Relaxed surfaces of PKSr2 (R-3m)

Miller indices refer to the conventional cell with roughly a = 4.5 Å, c = 34.2 Å. A slab's termination, or an adsorbate's site, needn't be the most stable one. Unless it was free, the lattice is the bulk crystal's, which may come from another functional.

A (0001) slab (1 K, 1 P and 2 Sr atoms), relaxed in r2SCAN with the first atom held:
4
Lattice="4.4819 0 0 -2.241 3.8815 0 0 0 22.8894" pbc="T T F"
Sr 0 2.588 12
K 0 0 8.097
P 2.241 1.294 13.63
Sr 0 0 15.114

A (0 1 -1 14) slab (7 K, 7 P and 14 Sr atoms), relaxed in r2SCAN with the first 16 atoms held:
28
Lattice="4.4819 0 0 0 21.4825 0 0 0 34.2609" pbc="T T F"
Sr 2.241 1.591 13.88
K 0 9.314 13.96
Sr 2.241 17.038 14.04
P 2.241 20.056 13.96
K 2.241 6.042 16.047
P 0 16.783 16.047
Sr 0 19.8 15.966
Sr 0 13.765 16.127
K 0 2.769 18.134
P 2.241 13.51 18.134
Sr 2.241 16.528 18.053
Sr 2.241 10.492 18.214
Sr 0 13.255 20.14
P 0 10.237 20.22
K 2.241 20.979 20.22
Sr 0 7.22 20.301
Sr 0 5.509 8.028
P 2.241 5.147 9.834
Sr 2.241 2.184 9.873
P 0 1.805 11.819
Sr 0 4.887 11.877
Sr 0 20.312 11.986
K 0 17.426 22.143
Sr 2.241 9.964 22.243
P 2.241 6.959 22.306
Sr 0 6.72 24.133
K 2.241 13.985 24.37
K 0 10.403 26.525

A (1 0 -1 10) slab (6 K, 6 P and 12 Sr atoms), relaxed in r2SCAN with the first 12 atoms held:
24
Lattice="4.4819 0 0 0 17.3434 0 0 0 31.3671" pbc="T T F"
Sr 0 10.657 12.652
P 2.241 8.657 12.95
K 0 17.328 12.95
Sr 0 6.656 13.248
Sr 2.241 13.553 15.236
K 2.241 2.881 15.535
P 0 11.552 15.535
Sr 2.241 9.552 15.833
Sr 0 16.448 17.821
K 0 5.776 18.119
P 2.241 14.448 18.119
Sr 0 12.447 18.417
K 0 11.088 7.894
Sr 2.241 7.599 10.094
P 0 5.63 10.448
K 2.241 14.324 10.482
Sr 2.241 3.76 10.77
Sr 2.241 1.962 20.288
P 0 17.271 20.756
K 2.241 8.97 20.952
Sr 2.241 15.311 20.98
Sr 0 4.892 22.692
P 2.241 3.001 23.117
Sr 0 1.111 23.498

A (0 1 -1 11) slab (6 K, 6 P and 12 Sr atoms), relaxed in r2SCAN with the first 15 atoms held:
24
Lattice="4.4819 0 0 2.241 18.3289 0 0 0 33.4805" pbc="T T F"
P 4.482 3.259 12.248
Sr 4.482 0.271 12.672
K 4.482 10.917 13.471
Sr 2.241 3.234 14.271
P 2.241 0.246 14.694
Sr 4.482 15.586 15.118
K 2.241 7.903 15.917
Sr 4.482 0.22 16.716
P 2.241 15.561 17.14
Sr 2.241 12.572 17.563
K 4.482 4.889 18.363
Sr 4.482 15.535 19.162
P 4.482 12.547 19.586
Sr 4.482 9.558 20.009
K 2.241 1.875 20.809
Sr 4.482 6.457 8.004
P 2.241 6.308 9.838
Sr 2.241 3.373 10.256
Sr 4.482 6.309 11.899
Sr 2.241 12.517 21.624
P 2.241 9.537 22.034
K 2.241 16.844 23.205
Sr 4.482 9.53 23.876
K 4.482 13.516 25.766
